Relaxed structures: ErAs on CdTe(110)

The contact is strained to fit the semiconductor's face, in one or more orientations, and the learned potential PET-MAD chose the terminations. DFT then relaxed each cell, with the semiconductor's middle held.

A periodic cell with two interfaces (As25Cd39Er28Te42), relaxed in r2SCAN:
134
Lattice="4.6391 6.5606 0 -9.2781 6.5606 0 1.5708 2.854 44.7796" pbc="T T T"
Cd 0 0 0
Te -2.32 1.64 0
Cd -4.639 6.561 0
Cd 0 6.561 0
Te -6.959 8.201 0
Te -2.32 8.201 0
Cd -2.32 3.28 2.32
Te -4.639 4.92 2.32
Te 0 4.92 2.32
Cd -6.959 9.841 2.32
Cd -2.319 9.841 2.32
Te -4.639 11.481 2.32
Cd -4.639 6.561 4.639
Cd 0 6.561 4.639
Te -6.959 8.201 4.639
Te -2.319 8.201 4.639
Te 2.32 8.201 4.639
Cd -4.639 13.121 4.639
Te -4.601 11.341 6.797
Cd -2.334 3.352 6.922
Te -4.656 4.958 6.95
Cd 2.26 3.307 6.958
Te -0.023 4.989 7.069
Cd -2.237 9.733 7.052
Cd 4.509 6.588 8.906
Cd -4.562 6.683 9.226
Te -7.005 8.112 9.182
Te 2.217 8.192 9.17
Te -2.251 8.253 9.482
Cd 0.016 6.398 9.646
Cd -2.567 10.495 11.316
Te -4.997 11.81 11.295
Te -4.487 4.801 11.351
Cd -6.883 9.781 11.426
Cd -2.161 3.078 11.572
Te 0.048 4.738 12.094
Cd -4.609 5.744 13.937
Te -5.441 8.561 13.921
Te 1.864 8.248 13.99
Te -2.867 11.573 14.235
Cd 4.127 6.649 14.531
Cd 1.471 3.525 14.695
Te -1.826 8.339 16.11
As 0.445 1.834 16.445
As -4.105 5.118 16.401
As 2.784 5.123 16.397
Er -6.475 6.78 16.439
Er -4.234 10.054 16.402
Er -1.9 3.426 16.451
Er 0.59 6.775 16.467
As -0.667 5.117 18.38
Er -3.002 6.752 18.437
As -5.313 8.405 18.436
As 1.631 8.401 18.429
Er -0.697 10.065 18.427
As -3.017 11.676 18.415
Er 1.635 3.469 18.477
Er 3.962 6.753 18.488
As 0.47 1.835 20.496
Er -1.843 3.491 20.509
As -4.164 5.114 20.473
As 2.792 5.12 20.499
Er -6.482 6.754 20.509
Er 0.463 6.754 20.508
As -1.837 8.404 20.47
Er -4.157 10.042 20.506
Er 1.63 3.474 22.532
As -0.689 5.116 22.535
Er -3.008 6.764 22.53
Er 3.958 6.755 22.537
As -5.321 8.399 22.545
As 1.632 8.399 22.529
Er -0.685 10.038 22.531
As -3 11.682 22.558
Er 0.469 6.765 24.541
Er 2.782 10.031 24.545
As 0.477 1.845 24.591
As 2.784 5.107 24.57
Er -6.475 6.767 24.578
As -1.844 8.401 24.598
Er -4.159 10.036 24.575
As 0.475 11.68 24.597
Er 3.924 6.738 26.535
Er 1.658 3.48 26.578
As -0.684 5.106 26.617
Er -3.003 6.757 26.594
Er -0.691 10.045 26.609
As -5.301 8.407 26.699
As 1.609 8.399 26.65
As -2.999 11.692 26.666
Er 2.735 10.13 28.53
Er 0.385 6.721 28.557
Er -1.774 13.275 28.635
Er -4.069 10.031 28.662
Te 5.028 8.338 28.837
As -1.816 8.366 28.751
As 0.49 11.675 28.777
Te 2.808 5.178 28.881
Cd -3.219 6.949 30.553
Cd -0.328 9.731 30.591
Te -5.7 8.697 30.889
Te -0.727 5.053 30.975
Te -2.507 11.479 31.158
Cd 0.8 2.786 31.598
Te 1.366 8.458 32.521
Cd -4.264 10.166 32.877
Cd -1.369 13.093 33.427
Cd -0.453 6.566 33.456
Te -3.216 7.492 33.532
Te -3.943 14.178 33.729
Cd 1.585 9.656 35.123
Te -5.423 10.986 35.393
Te -0.687 4.669 35.531
Te -0.893 11.056 35.464
Cd 1.535 2.874 35.633
Cd -3.128 9.383 35.862
Te 1.618 7.952 37.622
Cd 3.837 6.176 37.794
Cd -0.806 12.619 37.79
Cd -0.611 6.218 37.877
Te -3.078 14.295 37.906
Te -3.081 7.629 37.988
Cd 1.571 2.854 40.141
Te -0.749 4.494 40.141
Cd -3.068 9.415 40.141
Cd 1.571 9.415 40.141
Te -5.388 11.055 40.141
Te -0.749 11.055 40.141
Cd -0.749 6.134 42.46
Cd 3.89 6.134 42.46
Te -3.068 7.775 42.46
Te 1.571 7.775 42.46
Cd -0.749 12.695 42.46
Te -3.068 14.335 42.46
